Relaxed structures from a DFT study of gaseous AlCl2(NC4H8); name: dichloro(pyrrolidino)aluminium

They can include metastable forms and fragments. An ion may have rearranged or come apart. Learned potentials proposed many of the starting structures.

The neutral form of AlCl2(NC4H8) (1 Al, 4 C, 2 Cl, 8 H and 1 N atoms, singlet), relaxed in ωB97X-D3(BJ):
16
pbc="F F F"
Al 2.293 -0.895 0.07
Cl 3.398 -0.766 1.832
Cl 3.255 -1.397 -1.708
C -1.139 0.751 -0.88
C -1.078 1.031 0.642
C -0.228 -0.122 1.214
N 0.578 -0.574 0.082
C -0.323 -0.544 -1.067
H -2.169 0.637 -1.25
H -0.679 1.576 -1.444
H -0.589 1.998 0.838
H -2.075 1.069 1.107
H -0.887 -0.942 1.559
H 0.403 0.178 2.063
H -0.995 -1.423 -1.043
H 0.234 -0.577 -2.015

The cation of AlCl2(NC4H8) (1 Al, 4 C, 2 Cl, 8 H and 1 N atoms, charge +1, doublet), relaxed in ωB97X-D3(BJ):
16
pbc="F F F"
Al -1.584 -2.113 0.172
Cl -2.421 -2.32 2.017
Cl -1.688 -3.166 -1.568
C 0.778 1.222 -0.854
C 1.013 1.168 0.659
C -0.148 0.301 1.147
N -0.452 -0.598 0.048
C 0.238 -0.177 -1.158
H 0.02 1.979 -1.111
H 1.685 1.446 -1.431
H 1.971 0.677 0.894
H 1.017 2.157 1.137
H 0.009 -0.274 2.076
H -1.072 0.896 1.32
H -0.424 -0.283 -2.033
H 1.057 -0.914 -1.314

The anion of AlCl2(NC4H8) (1 Al, 4 C, 2 Cl, 8 H and 1 N atoms, charge -1, doublet), relaxed in ωB97X-D3(BJ):
16
pbc="F F F"
Al 2.215 -1.401 0.201
Cl 3.296 -0.338 1.811
Cl 3.196 -1.002 -1.741
C -1.083 0.736 -0.9
C -1.034 1.032 0.62
C -0.244 -0.161 1.207
N 0.559 -0.636 0.105
C -0.316 -0.599 -1.043
H -2.114 0.67 -1.288
H -0.567 1.528 -1.465
H -0.495 1.973 0.815
H -2.039 1.127 1.067
H -0.966 -0.936 1.561
H 0.385 0.119 2.067
H -1.049 -1.441 -1.034
H 0.256 -0.67 -1.982

The neutral form of AlCl(NC4H8) (1 Al, 4 C, 1 Cl, 8 H and 1 N atoms, doublet), relaxed in ωB97X-D3(BJ):
15
pbc="F F F"
Al -0.867 -1.443 -2.142
Cl 0.711 -2.295 -3.268
C -0.538 0.303 1.373
C 0.951 0.146 0.977
C 0.946 0.176 -0.565
N -0.408 -0.24 -0.932
C -1.28 0.43 0.028
H -0.716 1.176 2.02
H -0.889 -0.586 1.919
H 1.586 0.942 1.395
H 1.349 -0.814 1.339
H 1.135 1.205 -0.926
H 1.702 -0.48 -1.019
H -2.286 -0.017 0.042
H -1.394 1.498 -0.241

The cation of AlCl(NC4H8) (1 Al, 4 C, 1 Cl, 8 H and 1 N atoms, charge +1, singlet), relaxed in ωB97X-D3(BJ):
15
pbc="F F F"
Al -1.133 -1.105 -2.142
Cl -1.984 -1.942 -3.756
C -0.102 0.454 1.43
C 1.205 0.619 0.654
C 0.749 0.56 -0.803
N -0.407 -0.395 -0.77
C -0.832 -0.637 0.649
H -0.683 1.39 1.413
H 0.05 0.168 2.48
H 1.727 1.56 0.878
H 1.892 -0.213 0.873
H 0.404 1.549 -1.145
H 1.538 0.206 -1.484
H -0.5 -1.637 0.97
H -1.926 -0.577 0.752

The anion of AlCl(NC4H8) (1 Al, 4 C, 1 Cl, 8 H and 1 N atoms, charge -1, singlet), relaxed in ωB97X-D3(BJ):
15
pbc="F F F"
Al -0.393 -1.892 -2.045
Cl 1.831 -2.39 -2.395
C -0.882 0.386 1.135
C 0.666 0.339 1.127
C 1.026 0.209 -0.373
N -0.141 -0.389 -0.985
C -1.253 0.299 -0.364
H -1.28 1.297 1.616
H -1.296 -0.481 1.676
H 1.12 1.232 1.592
H 1.032 -0.541 1.68
H 1.217 1.227 -0.787
H 1.924 -0.396 -0.559
H -2.203 -0.231 -0.548
H -1.369 1.332 -0.768
